Relaxed structures: Im-3m V(100) on Fm-3m SrO(100)

8 cells of V(100) on 5 of SrO(100), with [011] along [01-3]; the film is strained by −3.4% and −3.4% in the plane and +3.4% along its normal. The learned potential PET-MAD placed the film on the substrate, for up to three pairs of terminations. DFT then relaxed up to 6 Å on each side of the interface, with the rest of the substrate held and the rest of the film rigid, and the same atoms of each slab alone.

The interface (O35Sr35V64), relaxed in r2SCAN+rVV10:
134
Lattice="3.6408 7.2816 0 -7.2816 3.6408 0 0 0 43.2" pbc="T T F"
Sr 0 0 7.344
Sr -3.641 3.641 7.344
Sr 0 3.641 7.344
Sr -3.641 7.282 7.344
Sr 0 7.282 7.344
O -1.821 1.816 7.415
O -5.462 5.457 7.415
O -1.822 5.457 7.415
O 1.819 5.457 7.415
O -1.822 9.098 7.415
O -0.001 0.001 9.896
Sr -1.82 1.822 9.894
O -3.642 3.642 9.896
O -0.001 3.642 9.896
Sr -5.461 5.463 9.894
Sr -1.82 5.463 9.894
Sr 1.821 5.463 9.894
O -3.642 7.283 9.896
O -0.001 7.283 9.896
Sr -1.82 9.104 9.894
Sr 0 0 12.476
O -1.82 1.82 12.476
Sr -3.641 3.641 12.476
Sr 0 3.641 12.476
O -5.461 5.461 12.476
O -1.82 5.461 12.476
O 1.82 5.461 12.476
Sr -3.641 7.282 12.476
Sr 0 7.282 12.476
O -1.82 9.102 12.476
O 0 0 15.05
Sr -1.82 1.82 15.05
O -3.641 3.641 15.05
O 0 3.641 15.05
Sr -5.461 5.461 15.05
Sr -1.82 5.461 15.05
Sr 1.82 5.461 15.05
O -3.641 7.282 15.05
O 0 7.282 15.05
Sr -1.82 9.102 15.05
Sr 0 0 17.625
O -1.82 1.82 17.625
Sr -3.641 3.641 17.625
Sr 0 3.641 17.625
O -5.461 5.461 17.625
O -1.82 5.461 17.625
O 1.82 5.461 17.625
Sr -3.641 7.282 17.625
Sr 0 7.282 17.625
O -1.82 9.102 17.625
O -3.646 3.646 20.137
O 0.027 3.649 20.138
O -0.006 0.004 20.221
Sr -1.813 1.8 20.186
Sr -5.476 5.445 20.172
Sr -1.81 5.448 20.18
Sr 1.852 5.484 20.2
O -3.646 7.266 20.207
O -0.003 7.263 20.211
Sr -1.846 9.101 20.181
Sr 0.108 3.623 22.634
Sr -3.712 3.656 22.625
O -1.746 1.875 22.723
O -1.892 9.106 22.701
Sr -0.018 7.224 22.781
Sr -3.635 7.254 22.771
O -1.77 5.272 22.888
O -5.42 5.532 22.904
Sr -0.041 0.035 23.039
O 1.796 5.435 22.971
V -1.696 2.208 24.655
V -1.869 9.096 24.66
V -1.698 4.621 24.879
V 1.448 5.344 24.995
V -5.24 5.774 24.975
V -4.029 3.421 25.529
V -2.314 7.029 25.516
V 0.251 8.011 25.609
V 0.346 3.371 26.321
V -6.168 4.207 26.559
V 2.29 7.22 26.555
V -4.226 8.111 26.553
V -3.394 5.301 26.802
V -0.46 6.092 26.771
V -2.291 2.623 26.991
V -1.48 8.926 27.103
V 1.317 5.24 28.098
V -5.184 6.195 28.136
V -0.506 1.667 28.32
V -1.391 4.381 28.295
V -2.444 7.067 28.329
V -4.225 3.515 28.418
V 0.44 7.953 28.411
V -3.329 9.856 28.383
V 0.41 3.458 29.786
V -3.291 5.304 29.829
V -0.515 6.133 29.799
V 2.195 7.08 29.84
V -4.227 8.002 29.796
V -2.331 2.558 29.876
V -6.01 4.392 29.851
V -1.456 8.902 29.877
V -0.532 1.639 31.345
V -4.173 3.46 31.345
V -1.442 4.37 31.345
V 1.289 5.28 31.345
V -5.083 6.19 31.345
V -2.352 7.1 31.345
V 0.379 8.011 31.345
V -3.262 9.831 31.345
V -2.354 2.549 32.913
V 0.376 3.459 32.913
V -5.995 4.369 32.913
V -3.264 5.28 32.913
V -0.534 6.19 32.913
V 2.197 7.1 32.913
V -4.175 8.01 32.913
V -1.444 8.92 32.913
V -0.534 1.636 34.444
V -4.175 3.457 34.444
V -1.445 4.367 34.444
V 1.286 5.277 34.444
V -5.085 6.187 34.444
V -2.355 7.098 34.444
V 0.376 8.008 34.444
V -3.265 9.828 34.444
V -2.359 2.545 35.858
V 0.371 3.455 35.858
V -6 4.366 35.858
V -3.27 5.276 35.858
V -0.539 6.186 35.858
V 2.192 7.096 35.858
V -4.18 8.006 35.858
V -1.449 8.916 35.858

The strained slab of Im-3m V(100) alone (V64), relaxed in r2SCAN+rVV10:
64
Lattice="3.6408 7.2816 0 -7.2816 3.6408 0 0 0 24" pbc="T T F"
V -0.541 1.604 6.766
V -4.181 3.425 6.766
V -1.451 4.335 6.766
V 1.28 5.245 6.766
V -5.091 6.155 6.766
V -2.361 7.065 6.766
V 0.37 7.976 6.766
V -3.271 9.796 6.766
V -2.356 2.517 8.17
V 0.375 3.427 8.17
V -5.997 4.337 8.17
V -3.266 5.247 8.17
V -0.536 6.158 8.17
V 2.195 7.068 8.17
V -4.176 7.978 8.17
V -1.446 8.888 8.17
V -0.533 1.608 9.701
V -4.174 3.428 9.701
V -1.444 4.338 9.701
V 1.287 5.249 9.701
V -5.084 6.159 9.701
V -2.354 7.069 9.701
V 0.377 7.979 9.701
V -3.264 9.8 9.701
V -2.352 2.519 11.271
V 0.379 3.429 11.271
V -5.992 4.339 11.271
V -3.262 5.25 11.271
V -0.531 6.16 11.271
V 2.199 7.07 11.271
V -4.172 7.98 11.271
V -1.442 8.89 11.271
V -0.53 1.609 12.75
V -4.171 3.429 12.75
V -1.441 4.34 12.75
V 1.29 5.25 12.75
V -5.082 6.16 12.75
V -2.351 7.07 12.75
V 0.38 7.98 12.75
V -3.261 9.801 12.75
V -2.353 2.519 14.318
V 0.378 3.429 14.318
V -5.994 4.339 14.318
V -3.263 5.249 14.318
V -0.533 6.159 14.318
V 2.198 7.07 14.318
V -4.173 7.98 14.318
V -1.443 8.89 14.318
V -0.533 1.606 15.849
V -4.174 3.426 15.849
V -1.444 4.337 15.849
V 1.287 5.247 15.849
V -5.084 6.157 15.849
V -2.354 7.067 15.849
V 0.377 7.977 15.849
V -3.264 9.798 15.849
V -2.358 2.515 17.263
V 0.372 3.425 17.263
V -5.999 4.335 17.263
V -3.268 5.245 17.263
V -0.538 6.156 17.263
V 2.193 7.066 17.263
V -4.179 7.976 17.263
V -1.448 8.886 17.263
